Relaxed structures from a DFT study of these cases:
- a regular Si-Si bond with added F near the interface of Si4O5N2 on Si(001)
- a regular Si-Si bond near the interface of Si4O5N2 on Si(001)

They can include metastable forms and reference structures, such as a clean host or a free molecule. Learned potentials proposed many of the starting structures, and made any amorphous part.

A periodic cell (FH6N22O54Si154, net moment 1 μB), relaxed in r2SCAN:
237
Lattice="11.5491 0 0 0 11.5491 0 -0.5436 -0.5228 28.8671" pbc="T T T"
O 10.905 7.294 0.163
O 3.3 11.325 0.316
O 0.391 11.35 0.293
Si 10.296 11.417 0.491
Si 2.195 3.555 0.644
Si 9.292 3.844 0.577
O 5.147 6.023 0.588
Si 4.942 11.248 0.622
Si 4.566 7.532 0.65
Si 5.202 3.284 0.824
Si 9.459 7.446 1.001
Si 2.265 7.592 1.004
Si 1.841 11.352 1.112
Si 9.553 1.786 1.806
O 5.541 8.07 1.841
Si 5.465 5.238 2.035
Si 1.78 5.528 2.003
Si 9.542 9.581 1.953
Si 5.481 1.455 2.13
Si 1.83 1.827 2.223
Si 9.362 5.519 2.23
Si 5.523 9.662 2.286
Si 1.811 9.425 2.371
Si 7.576 1.722 3.259
Si 11.346 1.861 3.403
Si 7.377 5.612 3.417
Si 11.395 5.563 3.414
Si 7.607 9.657 3.385
Si 3.634 5.564 3.491
Si 11.33 9.459 3.505
Si 3.689 1.727 3.621
Si 3.677 9.57 3.736
Si 7.486 3.655 4.726
Si 7.487 7.616 4.701
Si 7.573 -0.062 4.815
Si 11.37 3.709 4.845
Si 11.346 7.501 4.8
Si 11.353 11.452 4.776
Si 3.684 3.693 4.9
Si 3.685 7.514 4.863
Si 3.631 11.454 5.047
Si 9.408 3.71 6.147
Si 9.399 7.536 6.125
Si 1.656 -0.106 6.248
Si 9.468 -0.099 6.187
Si 1.734 3.691 6.224
Si 5.627 3.684 6.198
Si 1.724 7.539 6.177
Si 5.626 7.561 6.174
Si 5.647 11.435 6.218
Si 5.634 5.632 7.541
Si 9.411 5.635 7.53
Si 1.698 9.48 7.526
Si 5.604 9.485 7.541
Si 9.437 9.481 7.498
Si 1.711 1.794 7.603
Si 5.609 1.787 7.578
Si 9.447 1.809 7.556
Si 1.733 5.635 7.569
Si 3.666 1.771 8.911
Si 7.524 1.796 8.918
Si 11.353 1.797 8.95
Si 3.686 5.642 8.908
Si 7.522 5.636 8.933
Si 11.344 5.641 8.919
Si 3.637 9.502 8.861
Si 7.529 9.488 8.892
Si 11.347 9.492 8.895
Si 3.648 7.603 10.248
Si 3.648 -0.154 10.264
Si -0.188 -0.148 10.293
Si 7.508 -0.133 10.256
Si -0.184 3.71 10.294
Si 3.674 3.692 10.26
Si 7.514 3.705 10.28
Si -0.184 7.595 10.268
Si 7.52 7.578 10.268
Si 5.574 -0.137 11.611
Si 9.416 -0.122 11.624
Si 1.761 3.674 11.64
Si 5.586 3.708 11.633
Si 9.433 3.674 11.627
Si 9.448 7.609 11.619
Si 5.573 7.662 11.599
Si 1.753 -0.16 11.666
Si 1.736 7.571 11.653
Si 9.498 5.636 12.878
Si 5.51 5.713 12.871
Si 1.737 1.76 13.047
Si 5.568 1.759 12.99
Si 9.419 1.764 13.029
Si 1.749 5.602 12.976
Si 9.389 9.537 13.001
Si 1.789 9.481 13.067
Si 5.628 9.557 13.052
Si 7.507 5.789 14.043
Si -0.187 5.453 14.31
Si -0.23 9.467 14.302
Si -0.212 1.681 14.404
Si 7.469 1.733 14.378
Si 3.684 1.79 14.405
Si 3.661 5.692 14.355
Si 3.75 9.499 14.463
Si 7.539 9.638 14.497
Si 7.316 3.871 15.282
Si -0.196 7.466 15.477
Si 7.511 7.561 15.589
Si 3.654 3.757 15.721
Si -0.209 -0.254 15.787
Si 3.729 -0.103 15.81
Si 11.238 3.542 15.818
Si 3.774 7.566 15.845
Si 7.609 -0.011 16.056
Si 9.047 3.857 16.748
Si 1.656 8.09 16.707
Si 5.621 4.45 16.813
Si 9.466 7.104 16.781
Si 1.727 0.063 17.028
H 1.682 1.578 17.03
Si 1.711 3.963 17.042
Si 5.772 6.809 16.959
Si 5.568 -0.044 17.314
F 1.603 5.558 17.309
N 9.29 5.432 17.394
Si 9.676 -0.049 17.476
O 8.294 2.759 17.786
O 5.352 10.099 18.205
O 1.254 8.017 18.281
N 5.644 1.334 18.447
O 6.037 3.948 18.357
N 9.765 7.624 18.423
O 10.247 1.104 18.537
O 2.04 3.449 18.546
O 6.284 6.974 18.512
O 9.479 10.222 18.463
Si 6.895 2.591 18.619
Si 9.699 5.992 18.939
Si 1.836 -0.084 19.404
Si 9.389 8.927 19.431
O 11.114 5.404 19.457
N 3.558 -0.12 19.62
O 3.4 8.656 19.572
Si 4.424 9.923 19.552
Si 1.789 8.399 19.749
Si 4.543 1.295 19.82
Si 7.139 7.048 19.892
N 1.03 1.423 20.015
N 7.801 8.65 20.02
Si 10.85 1.293 20.052
O 7.407 2.306 20.119
Si 1.924 2.953 20.08
N 8.482 5.903 20.119
N 1.202 10.002 20.17
N 3.482 2.473 20.634
O 1.353 7.074 20.664
O 7.569 -0.321 20.804
Si 0.442 5.672 20.798
O 10.372 9.01 20.775
O 5.413 9.687 20.81
O 10.544 -0.027 20.925
O 10.148 2.493 20.895
O 1.328 4.264 20.936
H 6.143 6.819 20.938
Si 7.016 9.729 21.072
Si 7.063 1.164 21.242
Si -0.136 10.198 21.232
N 5.387 1.124 21.364
Si 9.016 5.63 21.726
N 10.755 5.849 22.024
H 2.958 0.436 22.129
Si 3.901 1.557 22.111
O 8.625 4.143 22.23
Si 9.261 2.661 22.268
O 8.013 1.632 22.463
O 8.103 6.685 22.553
O 7.315 9.26 22.608
O 0.464 10.4 22.733
Si 7.23 7.803 23.318
O 5.641 7.418 23.367
O 10.194 2.435 23.559
O 3.951 2.026 23.671
H 1.255 4.714 23.747
Si 10.963 6.153 23.713
O 10.807 7.741 24.063
Si 0.988 10.9 24.209
H 7.072 4.376 24.328
N 0.862 5.455 24.312
O 3.224 8.088 24.338
O 2.504 -0.075 24.395
O 9.649 5.531 24.457
O 0.064 0.575 24.705
Si 4.705 7.506 24.686
Si 3.576 1.026 24.94
N 7.837 7.739 24.92
Si 10.472 1.679 24.958
N 0.873 9.48 25.148
N 7.109 4.944 25.163
Si 8.385 6.076 25.317
Si 10.899 8.748 25.339
O 4.91 0.254 25.434
O 4.597 6.019 25.367
O 9.786 9.915 25.419
Si 2.197 8.5 25.549
O 9.184 0.922 25.586
N 5.378 8.61 25.821
O 10.944 2.812 25.994
Si 1.349 5.547 25.968
Si 7.059 8.823 26.033
N 7.269 10.544 26.021
O 3.027 1.943 26.152
Si 5.731 5.137 26.16
O 1.81 7.075 26.22
Si 8.895 11.014 26.232
O 2.478 4.466 26.392
Si 5.934 -0.09 26.661
O 10.866 7.91 26.716
O 2.963 9.379 26.657
N 5.098 3.665 26.789
N 8.866 6.141 26.944
Si 3.403 3.286 27.018
N 0.008 5.261 27.017
Si 4.457 9.095 27.174
O 6.489 1.291 27.305
Si -0.399 3.626 27.364
O 6.289 6.027 27.41
Si 10.453 6.509 27.427
O 7.455 8.373 27.55
O 9.227 11.015 27.823
Si 6.084 2.75 27.923
Si 7.621 6.786 27.945
N 5.104 10.529 27.887
O 0.735 2.825 28.179
O 4.377 7.881 28.218
O 9.917 3.623 28.376
O 7.448 3.44 28.452
H 1.201 7.325 28.518
N 3.195 2.99 28.733

A periodic cell (FH6N22O54Si154, net moment 1 μB), relaxed in r2SCAN:
237
Lattice="11.5491 0 0 0 11.5491 0 -0.5436 -0.5228 28.8671" pbc="T T T"
O 10.906 7.29 0.153
O 3.298 11.328 0.316
O 0.389 11.354 0.292
Si 10.295 11.419 0.49
Si 9.293 3.845 0.572
O 5.152 6.022 0.591
Si 4.938 11.245 0.631
Si 2.195 3.563 0.655
Si 4.564 7.529 0.653
Si 5.201 3.287 0.829
Si 9.461 7.443 0.994
Si 2.262 7.588 1.002
Si 1.839 11.354 1.112
Si 9.549 1.788 1.804
O 5.536 8.069 1.845
Si 9.538 9.579 1.944
Si 5.467 5.237 2.038
Si 1.777 5.528 2.01
Si 5.476 1.455 2.132
Si 1.826 1.829 2.224
Si 9.362 5.517 2.226
Si 5.517 9.66 2.291
Si 1.806 9.424 2.365
Si 7.572 1.724 3.257
Si 11.34 1.861 3.402
Si 7.378 5.611 3.415
Si 11.39 5.56 3.416
Si 7.604 9.656 3.379
Si 3.632 5.561 3.492
Si 11.324 9.457 3.498
Si 3.683 1.729 3.623
Si 3.668 9.568 3.735
Si 7.48 3.654 4.727
Si 7.483 7.616 4.695
Si 7.566 -0.063 4.809
Si 11.362 3.707 4.848
Si 11.34 7.5 4.794
Si 11.344 11.449 4.771
Si 3.679 3.692 4.906
Si 3.675 7.511 4.859
Si 3.619 11.453 5.041
Si 9.394 7.533 6.117
Si 1.645 -0.108 6.243
Si 9.457 -0.104 6.183
Si 1.726 3.69 6.228
Si 5.624 3.683 6.204
Si 9.398 3.708 6.151
Si 1.714 7.536 6.172
Si 5.617 7.558 6.162
Si 5.635 11.434 6.205
Si 5.627 5.639 7.541
Si 9.4 5.639 7.527
Si 1.684 9.477 7.518
Si 5.585 9.482 7.52
Si 9.425 9.473 7.489
Si 1.7 1.788 7.601
Si 5.602 1.777 7.575
Si 9.433 1.802 7.555
Si 1.722 5.637 7.569
Si 3.624 9.499 8.85
Si 3.657 1.764 8.906
Si 7.512 1.774 8.922
Si 11.34 1.79 8.945
Si 3.675 5.647 8.905
Si 7.514 5.649 8.934
Si 11.331 5.647 8.918
Si 7.505 9.474 8.865
Si 11.334 9.489 8.886
Si 7.501 -0.177 10.247
Si 3.665 3.691 10.246
Si 3.629 7.609 10.246
Si 3.639 -0.163 10.256
Si 11.349 -0.156 10.289
Si 7.497 3.703 10.255
Si 11.347 3.71 10.279
Si 7.489 7.597 10.276
Si 11.344 7.602 10.269
Si 5.569 -0.181 11.597
Si 9.406 -0.162 11.622
Si 1.747 3.676 11.614
Si 5.577 3.704 11.616
Si 9.408 3.672 11.598
Si 9.423 7.649 11.618
Si 5.539 7.656 11.618
Si 1.744 -0.163 11.657
Si 1.717 7.578 11.652
Si 9.428 5.652 12.813
Si 5.602 1.73 12.93
Si 5.461 5.693 12.881
Si 1.751 1.766 13.018
Si 9.381 1.752 12.978
Si 1.716 5.599 12.952
Si 1.782 9.488 13.072
Si 5.606 9.543 13.089
Si 9.421 9.54 13.076
Si 7.467 5.805 14.032
Si -0.264 5.509 14.208
Si -0.244 1.671 14.31
Si 3.738 1.765 14.322
Si 7.463 1.736 14.373
Si 3.599 5.651 14.373
Si -0.168 9.505 14.403
Si 3.707 9.503 14.504
Si 7.528 9.648 14.522
Si 7.216 3.884 15.248
Si 10.916 3.589 15.536
Si -0.205 7.433 15.496
Si 7.48 7.565 15.595
Si 3.686 3.67 15.698
Si -0.146 -0.134 15.842
Si 3.729 -0.059 15.816
Si 3.738 7.535 15.848
Si 7.617 0.006 16.073
H 0.625 3.433 16.668
Si 8.921 3.879 16.708
Si 5.585 4.447 16.817
Si 9.437 7.095 16.771
Si 1.646 7.267 16.879
Si 5.742 6.799 16.961
Si 1.793 0.417 17.062
Si 2.047 2.821 17.126
Si 5.567 -0.017 17.329
N 9.236 5.427 17.384
Si 9.7 -0.006 17.499
F 1.71 5.781 17.497
O 8.273 2.742 17.765
O 1.314 8.258 18.125
O 5.334 10.123 18.206
O 6.037 3.954 18.355
N 9.769 7.616 18.413
O 9.514 10.233 18.447
N 5.639 1.347 18.481
O 6.259 6.983 18.513
O 10.263 1.137 18.577
Si 6.889 2.597 18.627
O 2.281 3.427 18.625
Si 9.669 5.979 18.925
Si 1.853 0.006 19.407
O 11.081 5.38 19.437
Si 9.402 8.935 19.413
O 3.392 8.69 19.59
Si 4.422 9.949 19.565
N 3.566 -0.091 19.66
Si 1.768 8.484 19.66
Si 4.565 1.309 19.878
Si 7.129 7.068 19.884
N 7.812 8.664 20.001
Si 10.866 1.344 20.091
N 1.045 1.491 20.069
O 7.423 2.32 20.123
N 8.461 5.91 20.113
N 1.177 10.078 20.102
Si 1.991 2.989 20.16
O 1.297 7.134 20.522
N 3.519 2.473 20.75
Si 0.431 5.712 20.747
O 7.606 -0.31 20.793
O 10.383 9.046 20.756
O 5.432 9.707 20.803
O 10.161 2.549 20.916
O 1.364 4.337 20.918
H 6.139 6.86 20.942
O 10.555 0.025 20.966
Si 7.036 9.745 21.061
Si 7.101 1.17 21.247
Si -0.127 10.236 21.213
N 5.431 1.112 21.402
Si 9.015 5.654 21.717
N 10.761 5.879 21.999
H 3.049 0.378 22.192
Si 3.955 1.528 22.18
O 8.622 4.173 22.242
Si 9.271 2.699 22.286
O 8.043 1.645 22.468
O 8.108 6.712 22.544
O 7.329 9.278 22.598
O 0.511 10.39 22.706
Si 7.235 7.825 23.314
O 5.646 7.44 23.364
O 10.2 2.475 23.578
O 3.979 2.022 23.728
H 1.293 4.764 23.714
Si 10.968 6.169 23.696
O 10.805 7.755 24.049
Si 0.994 10.897 24.198
H 7.071 4.389 24.311
N 0.862 5.466 24.301
O 3.227 8.094 24.339
O 2.5 -0.07 24.421
O 9.654 5.545 24.441
O 0.049 0.566 24.663
Si 4.709 7.513 24.685
N 7.84 7.749 24.916
Si 3.576 1.016 24.981
Si 10.476 1.681 24.955
N 0.874 9.481 25.143
N 7.111 4.949 25.151
Si 8.388 6.082 25.305
Si 10.899 8.753 25.333
O 4.602 6.021 25.356
O 9.788 9.921 25.416
O 4.904 0.234 25.463
Si 2.198 8.502 25.55
O 9.186 0.927 25.582
N 5.38 8.611 25.826
O 10.97 2.792 26.003
Si 1.35 5.548 25.959
Si 7.061 8.825 26.035
N 7.272 10.546 26.028
O 3.024 1.933 26.189
Si 5.733 5.138 26.152
O 1.814 7.075 26.217
Si 8.898 11.019 26.23
O 2.478 4.465 26.382
Si 5.939 -0.096 26.681
O 10.867 7.909 26.706
O 2.964 9.379 26.66
N 5.098 3.668 26.788
N 8.867 6.141 26.933
Si 3.402 3.293 27.027
N 0.008 5.258 27.004
Si 4.457 9.092 27.179
O 6.49 1.29 27.316
Si -0.394 3.625 27.364
O 6.29 6.027 27.402
Si 10.453 6.507 27.417
O 7.461 8.371 27.55
O 9.231 11.023 27.821
Si 6.082 2.753 27.926
Si 7.624 6.782 27.939
N 5.11 10.52 27.902
O 0.736 2.833 28.191
O 4.375 7.875 28.22
O 9.912 3.624 28.363
O 7.446 3.446 28.452
H 1.202 7.314 28.514
N 3.194 3.007 28.743

A periodic cell (FH6N22O54Si154, charge -1), relaxed in r2SCAN:
237
Lattice="11.5491 0 0 0 11.5491 0 -0.5436 -0.5228 28.8671" pbc="T T T"
O 10.901 7.28 0.154
O 3.301 11.334 0.312
O 0.394 11.358 0.291
Si 10.299 11.413 0.494
Si 2.197 3.561 0.648
Si 9.292 3.839 0.573
O 5.147 6.027 0.591
Si 4.942 11.248 0.621
Si 4.567 7.537 0.655
Si 5.202 3.288 0.825
Si 9.458 7.445 0.996
Si 2.265 7.604 1.005
Si 1.844 11.362 1.112
Si 9.555 1.788 1.805
O 5.536 8.075 1.85
Si 5.468 5.242 2.038
Si 1.783 5.539 2.002
Si 9.547 9.581 1.954
Si 5.483 1.458 2.128
Si 1.832 1.837 2.225
Si 9.366 5.519 2.225
Si 5.524 9.67 2.289
Si 1.815 9.438 2.376
Si 7.578 1.737 3.255
Si 11.347 1.875 3.402
Si 7.381 5.625 3.414
Si 11.397 5.576 3.414
Si 7.61 9.671 3.384
Si 3.636 5.579 3.492
Si 11.333 9.473 3.51
Si 3.692 1.742 3.621
Si 3.68 9.589 3.743
Si 7.489 3.67 4.725
Si 7.491 7.631 4.699
Si 11.355 -0.078 4.78
Si 7.577 -0.042 4.811
Si 11.373 3.724 4.845
Si 11.349 7.515 4.803
Si 3.686 3.708 4.9
Si 3.689 7.531 4.866
Si 3.635 -0.073 5.051
Si 9.41 3.733 6.147
Si 9.401 7.557 6.128
Si 5.655 -0.079 6.217
Si 9.468 -0.071 6.19
Si 1.737 3.712 6.226
Si 5.629 3.708 6.197
Si 1.727 7.559 6.18
Si 5.632 7.585 6.174
Si 1.66 -0.08 6.252
Si 5.638 5.655 7.54
Si 9.412 5.655 7.534
Si 1.703 9.505 7.525
Si 5.612 9.52 7.53
Si 9.438 9.509 7.495
Si 1.715 1.82 7.61
Si 5.616 1.82 7.587
Si 9.448 1.84 7.563
Si 1.736 5.655 7.572
Si 3.672 1.808 8.919
Si 7.528 1.843 8.935
Si 3.692 5.673 8.907
Si 7.521 5.657 8.935
Si 11.347 5.668 8.922
Si 3.65 9.538 8.852
Si 7.529 9.525 8.887
Si 11.348 9.523 8.89
Si 11.355 1.834 8.955
Si 3.656 7.643 10.234
Si 7.521 7.609 10.248
Si -0.187 -0.115 10.289
Si 3.652 -0.122 10.262
Si 7.514 -0.094 10.257
Si -0.182 3.745 10.307
Si 3.677 3.731 10.271
Si 7.525 3.747 10.319
Si -0.184 7.631 10.26
Si 5.578 -0.107 11.611
Si 9.421 -0.079 11.627
Si 1.765 3.749 11.649
Si 1.747 7.622 11.631
Si 9.438 7.629 11.597
Si 5.582 7.679 11.584
Si 1.753 -0.114 11.662
Si 5.579 3.742 11.663
Si 9.452 3.743 11.669
Si 9.584 5.713 12.925
Si 5.523 5.757 12.899
Si 1.734 1.818 13.029
Si 5.557 1.774 13.013
Si 9.434 1.806 13.042
Si 1.709 5.688 12.976
Si 5.636 9.572 13.031
Si 9.372 9.556 12.967
Si 1.765 9.527 13.057
Si 7.552 5.81 14.034
Si 3.632 5.779 14.34
Si 11.272 9.495 14.283
Si -0.185 1.696 14.401
Si 7.472 1.746 14.38
Si 3.651 1.825 14.418
Si -0.132 5.429 14.406
Si 3.757 9.544 14.426
Si 7.538 9.636 14.484
Si 7.389 3.886 15.279
Si -0.124 7.524 15.472
Si 7.545 7.566 15.597
Si 3.678 3.828 15.668
Si -0.232 -0.24 15.772
Si 3.661 -0.083 15.82
Si 3.733 7.64 15.866
Si 7.579 -0.019 16.044
Si -0.223 3.114 16.242
Si 9.102 3.809 16.772
Si 5.652 4.471 16.771
Si 9.526 7.099 16.766
Si 1.651 8.345 16.81
Si 5.768 6.838 16.934
Si 1.787 4.002 17.047
Si 1.702 10.804 16.98
H -0.015 1.922 17.169
Si 5.527 -0.06 17.299
F 1.68 5.576 17.35
N 9.318 5.415 17.364
Si 9.63 -0.091 17.475
O 8.244 2.765 17.8
O 5.331 10.069 18.183
O 5.982 3.938 18.329
O 1.251 7.891 18.337
N 9.787 7.58 18.434
O 9.482 10.137 18.416
N 5.617 1.307 18.451
O 2.177 3.368 18.504
O 6.272 6.959 18.502
O 10.043 1.009 18.645
Si 6.847 2.59 18.616
Si 9.7 5.951 18.92
Si 1.805 -0.186 19.33
Si 9.396 8.881 19.427
O 11.103 5.346 19.454
Si 4.409 9.879 19.533
N 3.527 -0.172 19.591
O 3.398 8.602 19.594
Si 4.514 1.237 19.814
Si 1.787 8.32 19.781
N 0.997 1.351 19.894
Si 7.136 7.019 19.871
Si 1.919 2.875 20.021
N 7.803 8.617 20.012
Si 10.815 1.23 20.057
O 7.342 2.317 20.131
N 8.475 5.866 20.103
N 1.199 9.93 20.196
N 3.447 2.394 20.645
O 1.361 6.997 20.712
O 7.564 -0.34 20.779
Si 0.437 5.602 20.788
O 10.355 8.98 20.79
O 5.412 9.659 20.785
O 10.154 2.451 20.914
O 1.307 4.179 20.886
H 6.148 6.786 20.927
O 10.574 -0.059 20.996
Si 7.015 9.707 21.045
Si 7.037 1.138 21.226
Si -0.128 10.144 21.253
N 5.361 1.055 21.363
Si 9.006 5.593 21.708
N 10.748 5.796 22.019
H 2.944 0.353 22.144
Si 3.875 1.485 22.106
O 8.608 4.111 22.227
Si 9.243 2.627 22.264
O 7.993 1.598 22.451
O 8.104 6.653 22.55
O 7.31 9.238 22.588
O 0.479 10.327 22.757
Si 7.23 7.783 23.298
O 5.637 7.402 23.364
O 10.162 2.418 23.57
O 3.925 1.984 23.661
H 1.276 4.715 23.738
Si 10.959 6.128 23.699
O 10.808 7.72 24.048
Si 0.988 10.866 24.217
H 7.066 4.365 24.319
N 0.859 5.438 24.309
O 3.218 8.075 24.346
O 2.501 -0.111 24.426
O 9.652 5.513 24.463
O 0.059 0.55 24.683
Si 4.702 7.495 24.682
Si 3.572 1.001 24.943
N 7.834 7.725 24.906
Si 10.472 1.656 24.954
N 7.104 4.931 25.156
N 0.867 9.457 25.174
Si 8.382 6.062 25.309
Si 10.894 8.721 25.33
O 4.914 0.242 25.433
O 4.594 6.008 25.366
O 9.782 9.891 25.417
O 9.192 0.902 25.6
Si 2.194 8.479 25.563
N 5.377 8.601 25.815
O 10.965 2.78 25.991
Si 1.345 5.528 25.964
Si 7.059 8.81 26.018
N 7.27 10.532 26.018
O 3.031 1.923 26.158
Si 5.729 5.125 26.155
O 1.814 7.051 26.229
Si 8.898 10.992 26.234
O 2.474 4.445 26.382
Si 5.937 -0.099 26.66
O 10.858 7.88 26.703
O 2.964 9.356 26.67
N 5.096 3.653 26.784
N 8.858 6.123 26.939
Si 3.402 3.272 27.016
N 0.004 5.239 27.011
Si 4.464 9.086 27.174
O 6.49 1.282 27.306
Si -0.397 3.604 27.358
O 6.286 6.015 27.405
Si 10.446 6.484 27.42
O 7.457 8.361 27.535
O 9.226 10.99 27.826
Si 6.082 2.743 27.923
Si 7.618 6.776 27.939
N 5.106 10.523 27.885
O 0.735 2.815 28.186
O 4.398 7.874 28.222
O 9.909 3.601 28.357
O 7.444 3.437 28.452
H 1.196 7.34 28.521
N 3.195 2.992 28.732

A periodic cell (FH6N22O54Si154, charge -1), relaxed in r2SCAN:
237
Lattice="11.5491 0 0 0 11.5491 0 -0.5436 -0.5228 28.8671" pbc="T T T"
O 10.901 7.296 0.159
O 3.297 11.328 0.314
O 0.388 11.354 0.29
Si 10.292 11.419 0.49
Si 2.191 3.559 0.641
Si 9.289 3.845 0.576
O 5.141 6.026 0.586
Si 4.562 7.536 0.649
Si 4.939 11.25 0.622
Si 5.197 3.287 0.822
Si 9.456 7.449 0.999
Si 2.261 7.596 1.004
Si 1.838 11.355 1.111
Si 9.551 1.789 1.806
O 5.54 8.074 1.836
Si 5.462 5.24 2.034
Si 1.778 5.53 2.002
Si 9.54 9.583 1.954
Si 5.478 1.458 2.128
Si 1.828 1.831 2.221
Si 9.359 5.522 2.228
Si 5.521 9.665 2.286
Si 1.809 9.429 2.372
Si 7.573 1.725 3.259
Si 11.345 1.863 3.403
Si 7.374 5.615 3.416
Si 11.393 5.565 3.414
Si 7.605 9.66 3.386
Si 3.631 5.566 3.491
Si 11.328 9.462 3.506
Si 3.686 1.73 3.621
Si 3.676 9.574 3.737
Si 7.484 3.658 4.728
Si 7.486 7.618 4.702
Si 7.572 -0.059 4.817
Si 11.369 3.712 4.845
Si 11.346 7.504 4.801
Si 11.353 11.455 4.778
Si 3.682 3.695 4.9
Si 3.683 7.517 4.864
Si 3.631 -0.092 5.048
Si 9.408 3.713 6.148
Si 9.4 7.538 6.127
Si 5.646 -0.109 6.222
Si 9.468 -0.096 6.19
Si 1.733 3.694 6.227
Si 5.625 3.688 6.199
Si 1.723 7.542 6.18
Si 5.624 7.564 6.175
Si 1.656 -0.102 6.251
Si 5.633 5.636 7.544
Si 9.413 5.637 7.532
Si 1.698 9.483 7.53
Si 5.603 9.487 7.543
Si 9.438 9.482 7.5
Si 1.712 1.798 7.607
Si 5.609 1.793 7.583
Si 9.448 1.813 7.559
Si 1.734 5.637 7.572
Si 3.667 1.777 8.918
Si 7.525 1.802 8.921
Si 3.685 5.646 8.914
Si 7.523 5.638 8.932
Si 11.346 5.645 8.924
Si 3.638 9.505 8.867
Si 7.529 9.489 8.893
Si 11.347 9.494 8.9
Si 11.354 1.802 8.955
Si 3.65 -0.15 10.268
Si -0.186 -0.143 10.297
Si 7.509 -0.131 10.254
Si -0.18 3.716 10.302
Si 3.675 3.697 10.268
Si 7.52 3.712 10.285
Si -0.181 7.598 10.275
Si 3.645 7.607 10.256
Si 7.52 7.578 10.269
Si 5.579 -0.139 11.614
Si 9.415 -0.119 11.624
Si 5.591 3.716 11.636
Si 9.437 3.691 11.636
Si 9.447 7.611 11.62
Si 5.574 7.659 11.602
Si 1.754 -0.158 11.672
Si 1.763 3.685 11.651
Si 1.737 7.575 11.669
Si 5.503 5.715 12.883
Si 9.516 5.651 12.898
Si 1.741 1.765 13.049
Si 5.574 1.76 12.987
Si 9.419 1.771 13.023
Si 1.753 5.606 12.998
Si 9.391 9.539 12.999
Si 1.787 9.49 13.08
Si 5.625 9.553 13.053
Si 7.511 5.8 14.039
Si -0.176 5.498 14.35
Si -0.24 9.462 14.308
Si -0.216 1.692 14.394
Si 7.473 1.739 14.379
Si 3.694 1.787 14.402
Si 3.665 5.705 14.383
Si 3.755 9.477 14.468
Si 7.54 9.63 14.495
Si 7.316 3.882 15.281
Si -0.083 7.507 15.547
Si 7.529 7.558 15.6
Si 3.657 3.745 15.714
Si -0.209 -0.238 15.764
Si 3.725 -0.111 15.791
Si 11.239 3.543 15.802
Si 3.696 7.568 15.885
Si 7.609 -0.015 16.053
Si 9.056 3.865 16.739
Si 5.614 4.464 16.804
Si 9.52 7.117 16.761
Si 1.67 8.46 16.818
Si 5.746 6.83 16.934
Si 1.728 -0.053 17.004
H 1.708 1.526 17.029
Si 1.71 3.91 17.029
F 1.588 5.509 17.227
Si 5.558 -0.048 17.302
N 9.317 5.439 17.383
Si 9.682 -0.046 17.459
O 8.293 2.77 17.78
O 5.347 10.1 18.206
O 6.033 3.953 18.349
O 1.277 7.906 18.338
N 5.641 1.334 18.44
N 9.771 7.628 18.421
O 10.234 1.108 18.531
O 6.276 6.978 18.497
O 9.494 10.226 18.455
Si 6.891 2.596 18.605
O 2.043 3.476 18.562
Si 9.71 5.999 18.929
Si 1.825 -0.101 19.376
Si 9.395 8.931 19.42
O 11.119 5.41 19.468
N 3.551 -0.123 19.616
O 3.408 8.649 19.619
Si 4.418 9.921 19.553
Si 4.536 1.29 19.807
Si 1.793 8.369 19.774
Si 7.139 7.054 19.864
Si 10.851 1.291 20.038
N 1.028 1.418 20.002
N 7.803 8.655 20.005
O 7.403 2.309 20.109
Si 1.918 2.947 20.077
N 8.483 5.909 20.107
N 1.204 9.988 20.177
N 3.478 2.467 20.634
O 1.361 7.064 20.735
O 7.577 -0.319 20.799
Si 0.446 5.666 20.808
O 10.362 9.014 20.779
O 5.418 9.699 20.809
O 10.547 -0.025 20.92
O 10.148 2.49 20.89
H 6.155 6.828 20.926
O 1.319 4.25 20.956
Si 7.021 9.732 21.057
Si 7.06 1.165 21.227
Si -0.135 10.197 21.221
N 5.385 1.119 21.355
Si 9.01 5.627 21.711
N 10.745 5.84 22.028
H 2.962 0.423 22.131
Si 3.899 1.548 22.099
O 8.619 4.141 22.224
Si 9.255 2.659 22.254
O 8.006 1.633 22.454
O 8.099 6.671 22.56
O 7.319 9.256 22.596
O 0.45 10.399 22.735
Si 7.229 7.802 23.305
O 5.637 7.42 23.364
O 10.182 2.434 23.555
O 3.948 2.021 23.663
H 1.291 4.76 23.723
Si 10.954 6.15 23.708
O 10.796 7.739 24.062
Si 0.98 10.9 24.202
H 7.066 4.385 24.321
N 0.855 5.457 24.313
O 3.218 8.089 24.338
O 2.496 -0.076 24.398
O 9.65 5.527 24.471
O 0.059 0.576 24.708
Si 4.701 7.509 24.681
Si 3.571 1.027 24.93
N 7.83 7.741 24.914
Si 10.465 1.68 24.951
N 0.867 9.48 25.147
N 7.104 4.946 25.161
Si 8.38 6.08 25.313
Si 10.893 8.748 25.334
O 4.902 0.254 25.433
O 4.593 6.023 25.366
O 9.78 9.915 25.42
Si 2.19 8.502 25.548
O 9.179 0.924 25.587
N 5.372 8.614 25.817
O 10.938 2.811 25.991
Si 1.344 5.55 25.965
Si 7.054 8.825 26.025
N 7.264 10.547 26.019
O 3.025 1.946 26.146
Si 5.727 5.141 26.157
O 1.809 7.076 26.223
Si 8.89 11.015 26.23
O 2.474 4.47 26.392
Si 5.927 -0.089 26.657
O 10.861 7.912 26.714
O 2.957 9.381 26.656
N 5.094 3.669 26.787
N 8.859 6.146 26.943
Si 3.399 3.288 27.013
N 0.003 5.263 27.013
Si 4.452 9.098 27.171
O 6.482 1.293 27.302
Si -0.404 3.628 27.358
O 6.284 6.03 27.409
Si 10.447 6.51 27.423
O 7.449 8.377 27.544
O 9.221 11.016 27.822
Si 6.079 2.753 27.921
Si 7.616 6.791 27.943
N 5.099 10.531 27.885
O 0.731 2.828 28.175
O 4.372 7.882 28.215
O 7.445 3.44 28.449
O 9.912 3.625 28.372
H 1.198 7.33 28.519
N 3.191 2.992 28.729
